Relaxed structures from a DFT study of Be on C's site in SiC (P63mc)

They can include metastable forms and reference structures, such as a clean host or a free molecule. Learned potentials proposed many of the starting structures, and made any amorphous part.

A periodic cell (BeC79Si80, charge -1, net moment 1 μB), relaxed in HSE06:
160
Lattice="-6.1558 10.6622 0 7.6948 -2.6655 -10.0772 -12.3116 -5.3311 0" pbc="T T T"
Si 0.004 -5.325 -10.074
Si -4.613 2.675 -10.074
C -6.149 -5.325 -8.187
C -3.088 -5.337 -8.19
C -4.644 -2.664 -8.192
C -1.618 -2.671 -8.19
Be 1.496 -2.708 -8.218
C 4.684 -2.652 -8.185
C -7.694 -2.649 -8.192
C -9.238 -0.008 -8.19
C -6.152 0.007 -8.193
C -3.073 0.001 -8.188
C 0.004 -0.005 -8.186
C 3.117 0.041 -8.188
C -7.703 2.643 -8.191
C -10.752 2.663 -8.189
C -4.612 2.675 -8.186
C -1.537 2.666 -8.188
C 1.536 2.661 -8.19
C -6.198 5.275 -8.188
C -3.074 5.338 -8.184
C 0.001 5.332 -8.187
Si -4.616 -6.222 -7.559
Si -3.113 -3.555 -7.562
Si -6.166 -3.549 -7.561
Si -7.691 -0.881 -7.564
Si -4.615 -0.888 -7.565
Si -1.533 -0.907 -7.558
Si 4.631 -0.882 -7.553
Si -9.229 1.766 -7.561
Si -6.151 1.783 -7.564
Si -3.077 1.779 -7.562
Si -0.003 1.771 -7.559
Si 3.089 1.795 -7.561
Si -7.711 4.417 -7.562
Si -1.542 4.444 -7.558
Si 1.534 4.436 -7.562
Si -4.627 4.464 -7.556
Si 0.029 7.112 -7.557
Si -0.111 -3.608 -7.515
Si 1.596 -0.815 -7.496
Si -2.974 7.127 -7.489
C -7.693 -6.219 -5.654
C -9.235 -3.551 -5.666
C -6.161 -3.553 -5.666
C -3.09 -3.558 -5.666
C -10.777 -0.893 -5.669
C -7.694 -0.886 -5.672
C -4.616 -0.889 -5.672
C -1.533 -0.897 -5.661
C -12.303 1.777 -5.659
C -9.234 1.772 -5.666
C -6.154 1.781 -5.672
C -3.078 1.778 -5.667
C -0.003 1.775 -5.662
C -10.775 4.441 -5.662
C -7.704 4.435 -5.666
C -1.539 4.44 -5.662
C -4.62 4.455 -5.66
C 1.546 -0.86 -5.614
C -6.2 7.084 -5.605
C -3.043 7.099 -5.606
Si -6.154 0.003 -5.05
Si -3.072 -0.004 -5.051
Si -4.617 2.676 -5.05
Si -4.627 7.988 -5.063
Si -9.227 -5.323 -5.019
Si -6.155 -5.329 -5.037
Si -7.699 -2.664 -5.047
Si -4.618 -2.666 -5.047
Si -1.554 -2.675 -5.02
Si -9.239 -0.005 -5.05
Si -0.003 0.002 -5.026
Si -13.836 2.668 -5.015
Si -10.768 2.665 -5.037
Si -7.695 2.666 -5.048
Si -1.541 2.664 -5.041
Si 1.536 2.662 -5.041
Si -9.236 5.33 -5.04
Si -6.171 5.325 -5.021
Si -3.074 5.328 -5.024
Si -0.001 5.33 -5.041
C -10.775 -2.667 -3.151
C -7.703 -2.669 -3.167
C -4.612 -2.666 -3.166
C -12.314 0 -3.151
C -9.244 -0.006 -3.17
C -6.156 0.001 -3.169
C -3.071 -0.003 -3.168
C -7.695 2.671 -3.167
C -4.616 2.674 -3.168
C -1.541 2.665 -3.15
C -4.619 7.995 -3.153
C -9.227 -5.328 -3.136
C -0.004 0.001 -3.139
C -13.84 2.672 -3.132
C -10.769 2.667 -3.148
C -12.308 5.335 -3.147
C -9.234 5.332 -3.149
C -6.159 5.321 -3.134
C -3.078 5.327 -3.138
C -7.705 8 -3.133
Si -7.71 0.894 -2.552
Si -4.604 0.897 -2.551
Si -10.773 -4.443 -2.516
Si -7.691 -4.439 -2.513
Si -12.314 -1.778 -2.519
Si -9.234 -1.777 -2.523
Si -6.159 -1.789 -2.548
Si -3.084 -1.771 -2.516
Si -13.851 0.89 -2.516
Si -10.773 0.888 -2.52
Si -1.542 0.888 -2.516
Si -6.155 3.546 -2.518
Si -15.392 3.552 -2.518
Si -12.305 3.56 -2.509
Si -9.229 3.554 -2.518
Si -3.08 3.552 -2.516
Si -10.77 6.226 -2.517
Si -7.696 6.22 -2.513
Si -4.62 6.219 -2.518
Si -6.157 8.883 -2.518
C -6.16 -1.808 -0.687
C -7.729 0.903 -0.691
C -4.587 0.906 -0.69
C -10.771 -4.442 -0.624
C -12.312 -1.776 -0.626
C -9.235 -1.777 -0.628
C -13.852 0.892 -0.624
C -10.778 0.888 -0.628
C -1.536 0.89 -0.623
C -6.154 3.546 -0.623
C -15.392 3.551 -0.624
C -12.306 3.56 -0.618
C -9.228 3.556 -0.622
C -3.076 3.556 -0.623
C -13.851 6.219 -0.622
C -10.768 6.227 -0.621
C -7.695 6.22 -0.62
C -4.62 6.218 -0.623
C -9.238 8.893 -0.621
C -6.157 8.885 -0.622
Si -6.16 0.005 -0.114
Si -12.309 -5.33 0
Si -10.772 -2.664 0
Si -12.315 0.001 -0.001
Si -9.231 0.002 0.001
Si -3.085 0.009 0
Si -7.689 2.647 -0.003
Si -13.848 2.669 -0.003
Si -10.767 2.665 0.001
Si -4.614 2.654 -0.003
Si -1.539 2.666 0.001
Si -15.389 5.329 -0.001
Si -9.234 5.332 0.001
Si -6.158 5.324 -0.002
Si -3.079 5.333 -0.002
Si -10.785 8.015 0.001
Si -7.7 8 0
Si -4.619 7.994 -0.001

A periodic cell (BeC79Si80, charge +3, net moment 1 μB), relaxed in HSE06:
160
Lattice="-6.1558 10.6622 0 7.6948 -2.6655 -10.0772 -12.3116 -5.3311 0" pbc="T T T"
Si -6.147 -5.322 -10.075
Si -3.079 -5.312 -10.073
Be 1.494 6.216 -8.859
C -6.132 -5.358 -8.185
C -3.05 -5.307 -8.187
C -7.704 -2.655 -8.192
C -4.617 -2.66 -8.188
C -1.531 -2.657 -8.188
C 1.545 -2.662 -8.191
C 4.616 -2.654 -8.207
C -6.173 0.012 -8.194
C -3.081 0.003 -8.188
C 0.004 -0.003 -8.188
C 3.089 -0.005 -8.188
C -9.309 0.067 -8.216
C 1.544 2.644 -8.191
C -7.691 2.695 -8.197
C -4.617 2.671 -8.191
C -1.532 2.662 -8.194
C -6.141 5.341 -8.188
C -3.064 5.334 -8.195
C 0.038 5.321 -8.227
Si 0.004 -3.546 -7.555
Si -7.685 -0.88 -7.552
Si -4.619 -0.884 -7.555
Si -1.538 -0.885 -7.556
Si 1.543 -0.889 -7.555
Si -3.082 1.775 -7.556
Si -0.004 1.758 -7.552
Si 3.086 1.761 -7.551
Si -4.613 4.444 -7.555
Si -1.562 4.42 -7.558
Si -3.098 7.102 -7.552
Si -4.554 -6.123 -7.473
Si -6.145 -3.543 -7.548
Si -3.068 -3.524 -7.549
Si 4.623 -0.878 -7.546
Si -9.147 1.85 -7.472
Si -6.141 1.781 -7.548
Si 1.54 4.349 -7.494
Si -7.671 4.475 -7.546
Si -0.136 7.065 -7.52
C -7.689 -6.216 -5.659
C -9.233 -3.555 -5.661
C -6.159 -3.547 -5.663
C -3.076 -3.546 -5.658
C -7.707 -0.877 -5.674
C -4.623 -0.884 -5.665
C -1.54 -0.886 -5.66
C 1.542 -0.889 -5.659
C -12.294 1.784 -5.68
C -6.156 1.784 -5.662
C -3.076 1.781 -5.665
C 0.002 1.773 -5.658
C -4.609 4.445 -5.664
C -1.526 4.448 -5.676
C -7.691 4.451 -5.659
C -6.152 7.111 -5.66
C -3.071 7.11 -5.663
C -10.77 -0.897 -5.645
C -9.235 1.789 -5.639
C -10.767 4.467 -5.622
Si -6.165 -5.313 -5.02
Si -7.698 -2.662 -5.038
Si -4.619 -2.659 -5.039
Si -1.536 -2.662 -5.045
Si -12.309 -0.01 -5.029
Si -9.232 -0.005 -5.02
Si -6.156 0.007 -5.038
Si -3.082 0.003 -5.048
Si -0.001 -0.006 -5.045
Si 3.077 0.001 -5.039
Si 1.54 2.645 -5.024
Si -13.859 2.679 -5.035
Si -10.769 2.689 -5.02
Si -7.673 2.685 -5.019
Si -4.611 2.67 -5.037
Si -1.537 2.662 -5.044
Si -9.216 5.35 -5.019
Si -6.145 5.335 -5.04
Si -3.075 5.331 -5.041
Si -4.616 7.998 -5.044
C -7.697 -2.661 -3.153
C -4.623 -2.667 -3.154
C -12.309 0.001 -3.153
C -6.161 0 -3.154
C -3.085 -0.001 -3.156
C -13.843 2.662 -3.155
C -1.537 2.668 -3.154
C -6.151 5.326 -3.152
C -3.07 5.326 -3.154
C -9.232 -5.33 -3.146
C -10.773 -2.669 -3.139
C -9.236 0.001 -3.146
C -0.002 -0.009 -3.135
C -10.776 2.665 -3.148
C -7.695 2.666 -3.144
C -4.615 2.665 -3.149
C -12.316 5.334 -3.141
C -9.234 5.329 -3.143
C -7.698 7.99 -3.142
C -4.611 7.992 -3.142
Si -1.555 0.893 -2.553
Si -6.158 8.865 -2.565
Si -10.767 -4.443 -2.534
Si -7.693 -4.435 -2.517
Si -12.312 -1.777 -2.519
Si -9.231 -1.777 -2.514
Si -6.16 -1.775 -2.523
Si -3.094 -1.777 -2.543
Si -13.849 0.886 -2.521
Si -10.772 0.889 -2.514
Si -7.694 0.888 -2.516
Si -4.625 0.889 -2.526
Si -6.152 3.549 -2.517
Si -3.078 3.55 -2.521
Si -15.377 3.556 -2.537
Si -12.31 3.558 -2.515
Si -9.234 3.551 -2.515
Si -10.775 6.221 -2.519
Si -7.693 6.2 -2.535
Si -4.611 6.203 -2.536
C -10.779 -4.449 -0.6
C -12.311 -1.779 -0.623
C -9.236 -1.78 -0.622
C -6.162 -1.777 -0.627
C -13.849 0.887 -0.626
C -10.773 0.885 -0.623
C -7.696 0.885 -0.625
C -4.621 0.885 -0.629
C -1.564 0.891 -0.629
C -9.236 3.542 -0.624
C -6.152 3.546 -0.622
C -3.071 3.544 -0.62
C -15.372 3.558 -0.636
C -12.309 3.554 -0.624
C -13.857 6.222 -0.622
C -10.776 6.216 -0.624
C -7.7 6.181 -0.638
C -4.61 6.194 -0.632
C -6.163 8.838 -0.603
C -9.257 8.884 -0.641
Si -0.031 0.009 -0.208
Si -16.847 2.614 -0.078
Si -7.791 7.923 -0.094
Si -7.696 -2.662 0.001
Si -15.374 -0.015 -0.005
Si -12.307 0.003 0
Si -9.233 0.002 0
Si -6.161 -0.002 -0.004
Si -3.1 -0.006 -0.019
Si -13.832 2.661 -0.006
Si -10.773 2.66 0.001
Si -7.695 2.658 0
Si -4.614 2.659 -0.001
Si -15.378 5.331 -0.005
Si -12.315 5.329 -0.003
Si -9.251 5.306 -0.006
Si -6.153 5.31 -0.005
Si -10.797 7.988 -0.009

A periodic cell (BeC79Si80, charge +3, net moment 1 μB), relaxed in HSE06:
160
Lattice="-6.1558 10.6622 0 7.6948 -2.6655 -10.0772 -12.3116 -5.3311 0" pbc="T T T"
Si -6.15 -5.318 -10.076
Si -3.081 -5.32 -10.076
Be 1.592 6.222 -8.858
C -3.106 -5.374 -8.186
C -6.185 -5.308 -8.19
C -7.706 -2.659 -8.197
C -4.618 -2.663 -8.188
C -1.546 -2.678 -8.188
C 1.537 -2.663 -8.19
C 4.609 -2.636 -8.199
C -9.266 -0.009 -8.23
C -6.16 0.004 -8.196
C -3.075 0.009 -8.189
C -0.007 -0.007 -8.189
C 3.065 0.004 -8.191
C 1.534 2.648 -8.195
C -7.682 2.677 -8.208
C -4.609 2.672 -8.194
C -1.519 2.688 -8.193
C -6.157 5.331 -8.189
C -3.061 5.344 -8.195
C 0.082 5.408 -8.217
Si -0.003 -3.554 -7.557
Si -7.668 -0.903 -7.557
Si -4.609 -0.884 -7.555
Si -1.545 -0.895 -7.556
Si 1.53 -0.889 -7.557
Si -6.125 1.774 -7.552
Si -3.071 1.786 -7.556
Si -0.007 1.759 -7.554
Si 3.078 1.768 -7.553
Si -4.613 4.445 -7.557
Si -1.542 4.456 -7.555
Si -3.094 7.112 -7.551
Si -4.685 -6.13 -7.475
Si -3.088 -3.554 -7.549
Si -6.159 -3.528 -7.548
Si 4.594 -0.86 -7.549
Si -9.085 1.734 -7.521
Si 1.541 4.354 -7.498
Si -7.693 4.454 -7.548
Si -0.077 7.197 -7.475
C -7.695 -6.213 -5.661
C -9.234 -3.552 -5.663
C -3.08 -3.552 -5.659
C -6.161 -3.544 -5.661
C -7.703 -0.878 -5.676
C -4.618 -0.883 -5.663
C -1.54 -0.889 -5.66
C 1.539 -0.889 -5.66
C -9.246 1.786 -5.681
C -6.155 1.782 -5.667
C -3.073 1.783 -5.665
C 0.002 1.773 -5.66
C -7.696 4.446 -5.663
C -4.61 4.446 -5.666
C -1.523 4.452 -5.675
C -6.155 7.109 -5.662
C -3.073 7.112 -5.662
C -10.772 -0.894 -5.648
C -12.306 1.788 -5.64
C -10.78 4.464 -5.624
Si -6.173 -5.311 -5.017
Si -7.699 -2.661 -5.036
Si -4.619 -2.659 -5.038
Si -1.538 -2.665 -5.046
Si -12.31 -0.005 -5.024
Si -9.233 -0.007 -5.029
Si -6.152 0.005 -5.038
Si -3.077 0.005 -5.045
Si -0.002 -0.006 -5.047
Si 3.075 0.003 -5.043
Si 1.539 2.649 -5.028
Si -13.865 2.683 -5.025
Si -10.773 2.687 -5.02
Si -7.679 2.681 -5.034
Si -4.611 2.67 -5.04
Si -1.535 2.664 -5.044
Si -9.223 5.345 -5.024
Si -6.15 5.333 -5.045
Si -3.074 5.333 -5.044
Si -4.618 7.997 -5.047
C -9.226 -5.331 -3.153
C -7.696 -2.66 -3.151
C -4.619 -2.664 -3.152
C -9.234 0.003 -3.153
C -6.157 0.001 -3.153
C -7.697 2.662 -3.154
C -4.615 2.664 -3.153
C -1.534 2.666 -3.151
C -6.154 5.325 -3.156
C -3.067 5.324 -3.159
C -10.771 -2.665 -3.146
C -12.306 0 -3.149
C -3.077 0.003 -3.149
C 0.005 -0.008 -3.136
C -13.842 2.664 -3.15
C -10.766 2.666 -3.149
C -12.312 5.336 -3.141
C -9.232 5.331 -3.145
C -7.695 7.993 -3.142
C -4.608 7.989 -3.144
Si -6.151 8.866 -2.566
Si -10.755 -4.438 -2.549
Si -7.689 -4.435 -2.519
Si -12.31 -1.777 -2.518
Si -9.231 -1.775 -2.516
Si -6.157 -1.774 -2.521
Si -3.088 -1.774 -2.538
Si -13.846 0.885 -2.522
Si -10.769 0.89 -2.514
Si -7.692 0.887 -2.518
Si -4.62 0.89 -2.524
Si -1.543 0.891 -2.543
Si -6.154 3.547 -2.524
Si -3.077 3.548 -2.525
Si -15.373 3.556 -2.539
Si -12.305 3.558 -2.518
Si -9.229 3.554 -2.515
Si -10.77 6.223 -2.519
Si -7.692 6.207 -2.533
Si -4.61 6.197 -2.545
C -10.743 -4.439 -0.629
C -12.31 -1.78 -0.623
C -9.238 -1.781 -0.62
C -6.16 -1.777 -0.626
C -13.846 0.883 -0.627
C -10.77 0.887 -0.623
C -7.695 0.885 -0.625
C -4.614 0.886 -0.627
C -1.53 0.881 -0.604
C -6.157 3.547 -0.628
C -3.073 3.539 -0.628
C -15.362 3.553 -0.641
C -12.301 3.554 -0.626
C -9.231 3.55 -0.624
C -13.844 6.221 -0.626
C -10.768 6.221 -0.625
C -7.694 6.2 -0.632
C -4.606 6.18 -0.645
C -6.143 8.841 -0.603
C -9.248 8.891 -0.637
Si 0.035 0.012 -0.212
Si -7.771 7.95 -0.077
Si -4.517 7.923 -0.096
Si -7.696 -2.664 0
Si -12.304 0.001 -0.001
Si -9.233 -0.001 0
Si -6.158 -0.001 -0.003
Si -3.089 0 -0.008
Si -13.822 2.657 -0.009
Si -10.766 2.663 0
Si -7.696 2.658 -0.001
Si -4.619 2.661 -0.004
Si -15.362 5.327 -0.017
Si -12.304 5.331 -0.006
Si -9.242 5.318 -0.006
Si -6.155 5.312 -0.009
Si -3.059 5.309 -0.009
Si -10.789 7.994 -0.008

A periodic cell (BeC79Si80, charge +1, net moment 1 μB), relaxed in HSE06:
160
Lattice="-6.1558 10.6622 0 7.6948 -2.6655 -10.0772 -12.3116 -5.3311 0" pbc="T T T"
Si -3.101 -5.355 -10.063
Si -0.009 -5.338 -10.072
Si -4.614 -2.674 -10.076
Si -1.547 -2.681 -10.072
Si -3.074 -0.005 -10.075
Si 6.152 0.005 -10.074
Be 1.595 6.291 -8.833
C -3.155 -5.434 -8.173
C -6.203 -5.284 -8.19
C -7.702 -2.66 -8.196
C -4.619 -2.669 -8.187
C -1.56 -2.7 -8.184
C 1.539 -2.668 -8.189
C 4.619 -2.619 -8.2
C -9.241 -0.039 -8.23
C -6.154 -0.002 -8.194
C -3.073 0.01 -8.188
C -0.015 -0.011 -8.19
C 3.05 0.012 -8.196
C 1.534 2.647 -8.197
C -7.681 2.654 -8.192
C -4.604 2.672 -8.192
C -1.51 2.709 -8.192
C -6.165 5.321 -8.184
C -3.054 5.352 -8.198
C 0.113 5.434 -8.228
Si -3.111 -3.603 -7.552
Si -0.003 -3.563 -7.559
Si -6.164 -3.536 -7.554
Si -7.68 -0.9 -7.565
Si -4.609 -0.889 -7.558
Si -1.551 -0.907 -7.559
Si 1.526 -0.891 -7.561
Si 4.585 -0.848 -7.565
Si -6.135 1.773 -7.555
Si -3.061 1.797 -7.56
Si -0.005 1.765 -7.56
Si 3.077 1.774 -7.559
Si -4.606 4.448 -7.56
Si -1.495 4.511 -7.569
Si -3.059 7.126 -7.562
Si -4.791 -6.294 -7.465
Si -9.157 1.744 -7.506
Si -7.717 4.427 -7.55
Si 1.549 4.374 -7.521
Si 0.134 7.484 -7.517
C -7.695 -6.206 -5.666
C -9.235 -3.551 -5.665
C -3.081 -3.558 -5.661
C -6.161 -3.544 -5.659
C -10.764 -0.89 -5.657
C -7.698 -0.883 -5.674
C -4.615 -0.886 -5.666
C -1.54 -0.892 -5.667
C 1.539 -0.888 -5.667
C -12.286 1.81 -5.653
C -6.146 1.779 -5.664
C -3.067 1.786 -5.669
C 0.004 1.775 -5.667
C -7.698 4.439 -5.658
C -4.605 4.447 -5.668
C -1.513 4.465 -5.684
C -6.152 7.106 -5.665
C -3.063 7.117 -5.67
C -9.22 1.775 -5.632
C -10.78 4.471 -5.593
Si -1.54 -2.669 -5.05
Si -12.298 0.026 -5.05
Si -1.528 2.678 -5.056
Si -3.064 5.34 -5.055
Si -4.609 7.995 -5.054
Si -6.166 -5.314 -5.014
Si -7.698 -2.662 -5.037
Si -4.618 -2.664 -5.04
Si -9.225 -0.005 -5.022
Si -6.153 0.002 -5.042
Si -3.076 0.004 -5.05
Si -0.001 -0.005 -5.049
Si 3.077 0.002 -5.044
Si -13.84 2.681 -5.042
Si -10.761 2.687 -5.002
Si -7.677 2.668 -5.024
Si -4.606 2.67 -5.044
Si 1.54 2.658 -5.033
Si -9.233 5.338 -5.024
Si -6.152 5.328 -5.049
C -9.232 -5.332 -3.155
C -4.618 -2.665 -3.151
C -12.302 0.004 -3.158
C -6.158 -0.003 -3.153
C -3.079 0.002 -3.162
C -0.001 -0.01 -3.152
C -13.839 2.667 -3.154
C -4.613 2.664 -3.155
C -1.533 2.672 -3.168
C -6.152 5.324 -3.159
C -3.064 5.326 -3.166
C -7.695 7.992 -3.154
C -4.604 7.988 -3.159
C -10.775 -2.67 -3.15
C -7.7 -2.665 -3.147
C -9.234 -0.008 -3.14
C -10.761 2.665 -3.125
C -7.691 2.662 -3.141
C -12.318 5.337 -3.132
C -9.229 5.33 -3.139
Si -6.148 8.866 -2.557
Si -10.771 -4.448 -2.535
Si -7.698 -4.441 -2.512
Si -12.31 -1.775 -2.524
Si -9.239 -1.785 -2.508
Si -6.159 -1.778 -2.519
Si -3.082 -1.773 -2.537
Si -13.842 0.887 -2.528
Si -10.769 0.887 -2.509
Si -7.694 0.883 -2.513
Si -4.619 0.888 -2.525
Si -1.544 0.895 -2.546
Si -6.152 3.548 -2.522
Si -15.375 3.553 -2.54
Si -12.305 3.557 -2.513
Si -9.226 3.555 -2.507
Si -3.073 3.55 -2.53
Si -10.771 6.221 -2.517
Si -7.691 6.21 -2.532
Si -4.607 6.201 -2.548
C -4.605 6.176 -0.65
C -10.77 -4.458 -0.634
C -12.316 -1.784 -0.626
C -9.251 -1.796 -0.61
C -6.164 -1.782 -0.624
C -13.845 0.881 -0.63
C -10.773 0.882 -0.617
C -7.701 0.878 -0.62
C -4.621 0.884 -0.631
C -1.55 0.895 -0.65
C -15.367 3.547 -0.641
C -6.16 3.546 -0.628
C -3.078 3.542 -0.634
C -12.304 3.553 -0.621
C -9.232 3.551 -0.616
C -13.857 6.213 -0.619
C -10.77 6.222 -0.623
C -7.694 6.198 -0.636
C -6.139 8.821 -0.645
C -9.239 8.892 -0.637
Si -0.011 -0.002 -0.1
Si -4.535 7.924 -0.087
Si -7.742 7.958 -0.067
Si -6.159 -0.005 0
Si -3.079 0.01 -0.003
Si -13.829 2.656 -0.006
Si -7.699 2.655 0
Si -4.622 2.661 -0.007
Si -15.39 5.321 -0.001
Si -12.31 5.331 -0.002
Si -9.237 5.325 -0.002
Si -6.156 5.314 -0.01
Si -3.062 5.309 -0.007
Si -10.78 7.999 -0.007

A periodic cell (BeC79Si80, charge +2, net moment 2 μB), relaxed in HSE06:
160
Lattice="-6.1558 10.6622 0 7.6948 -2.6655 -10.0772 -12.3116 -5.3311 0" pbc="T T T"
Si -1.544 -2.66 -10.075
Si 1.527 -2.664 -10.075
Si -3.08 -0.003 -10.074
Si -0.009 0.002 -10.071
Si 3.06 0.004 -10.075
Si -1.54 2.67 -10.074
Si 1.528 2.672 -10.071
Si 4.604 2.665 -10.075
Si -0.015 5.344 -10.074
Si 3.071 5.335 -10.072
Be -9.267 3.471 -8.826
C -3.115 -5.467 -8.214
C -6.197 -5.353 -8.198
C -7.705 -2.676 -8.186
C -4.629 -2.698 -8.191
C -1.566 -2.706 -8.186
C 1.519 -2.664 -8.186
C 4.574 -2.65 -8.192
C -9.239 -0.007 -8.183
C -6.163 -0.01 -8.19
C -3.086 -0.007 -8.186
C -0.022 -0.008 -8.183
C 3.047 0.008 -8.186
C -7.688 2.683 -8.218
C -4.616 2.664 -8.191
C -1.538 2.682 -8.185
C 1.523 2.677 -8.181
C -6.146 5.333 -8.189
C -3.081 5.335 -8.189
C 0.023 5.395 -8.182
Si -6.172 -3.568 -7.551
Si -3.109 -3.592 -7.553
Si -4.618 -0.903 -7.554
Si -1.558 -0.905 -7.553
Si 1.516 -0.888 -7.554
Si 4.564 -0.883 -7.553
Si -6.132 1.759 -7.556
Si -3.075 1.775 -7.554
Si -0.012 1.776 -7.553
Si 3.058 1.781 -7.552
Si -3.108 7.105 -7.55
Si -4.767 -6.324 -7.515
Si -0.007 -3.553 -7.55
Si -7.691 -0.906 -7.547
Si -9.162 1.703 -7.457
Si -4.606 4.437 -7.55
Si 1.528 4.449 -7.542
Si -7.625 4.46 -7.5
Si -1.541 4.464 -7.549
Si -0.078 7.162 -7.488
C -7.713 -6.226 -5.66
C -9.246 -3.558 -5.658
C -6.166 -3.572 -5.663
C -3.092 -3.584 -5.672
C -10.78 -0.889 -5.651
C -7.701 -0.9 -5.659
C -4.627 -0.903 -5.666
C -1.552 -0.901 -5.66
C 1.525 -0.892 -5.659
C -6.164 1.772 -5.67
C -3.087 1.771 -5.664
C -0.011 1.773 -5.659
C -10.79 4.409 -5.654
C -4.622 4.439 -5.659
C -1.547 4.444 -5.661
C -6.166 7.1 -5.659
C -3.091 7.106 -5.659
C -12.332 1.772 -5.624
C -9.224 1.76 -5.609
C -7.694 4.431 -5.644
Si -6.178 -5.343 -5.032
Si -7.703 -2.677 -5.039
Si -4.629 -2.679 -5.04
Si -1.55 -2.677 -5.042
Si -9.235 -0.027 -5.012
Si -6.162 -0.011 -5.037
Si -3.091 -0.009 -5.045
Si -0.013 -0.005 -5.044
Si 3.061 -0.003 -5.041
Si -10.783 2.644 -5.007
Si -7.683 2.655 -5.008
Si -4.62 2.662 -5.036
Si -1.551 2.664 -5.046
Si 1.527 2.659 -5.039
Si -9.243 5.314 -5.033
Si -6.15 5.332 -5.02
Si -3.085 5.33 -5.033
Si -0.012 5.318 -5.025
Si -4.629 7.994 -5.038
Si -1.563 7.998 -5.022
C -7.698 -2.671 -3.151
C -4.623 -2.673 -3.152
C -3.095 -0.006 -3.159
C -1.553 2.669 -3.158
C -12.314 5.32 -3.15
C -7.708 7.992 -3.152
C -9.237 -5.338 -3.143
C -10.781 -2.67 -3.139
C -12.319 -0.005 -3.141
C -9.24 -0.009 -3.134
C -6.165 -0.003 -3.15
C -0.01 0.002 -3.142
C -13.858 2.66 -3.141
C -10.777 2.655 -3.133
C -7.697 2.662 -3.134
C -4.628 2.664 -3.149
C -9.241 5.321 -3.15
C -6.163 5.33 -3.139
C -3.088 5.331 -3.145
C -4.628 7.994 -3.147
Si -1.568 0.894 -2.552
Si -10.772 -4.447 -2.549
Si -7.688 -4.444 -2.535
Si -12.33 -1.779 -2.53
Si -9.233 -1.782 -2.524
Si -6.159 -1.779 -2.521
Si -3.089 -1.779 -2.523
Si -13.861 0.882 -2.516
Si -10.78 0.879 -2.508
Si -7.699 0.884 -2.51
Si -4.629 0.888 -2.52
Si -15.397 3.54 -2.529
Si -12.317 3.546 -2.513
Si -9.239 3.549 -2.507
Si -6.161 3.554 -2.507
Si -3.093 3.555 -2.521
Si -10.776 6.215 -2.52
Si -7.703 6.218 -2.514
Si -4.625 6.218 -2.512
Si -6.168 8.879 -2.535
C -1.584 0.907 -0.657
C -10.74 -4.437 -0.611
C -12.333 -1.779 -0.631
C -9.227 -1.773 -0.625
C -6.161 -1.776 -0.624
C -13.859 0.88 -0.621
C -10.781 0.881 -0.616
C -7.704 0.889 -0.617
C -4.634 0.893 -0.624
C -15.388 3.533 -0.631
C -12.315 3.549 -0.62
C -9.24 3.556 -0.616
C -6.167 3.561 -0.616
C -3.095 3.558 -0.624
C -13.824 6.224 -0.637
C -10.77 6.221 -0.625
C -7.701 6.232 -0.616
C -4.626 6.229 -0.615
C -9.243 8.891 -0.625
C -6.163 8.891 -0.62
Si -10.778 -2.603 -0.067
Si -0.063 0.019 -0.134
Si -15.299 5.284 -0.077
Si -7.688 -2.664 -0.002
Si -12.323 0 -0.002
Si -3.109 0 -0.006
Si -13.843 2.648 -0.001
Si -1.567 2.669 -0.009
Si -12.291 5.324 -0.002
Si -10.778 7.997 -0.002
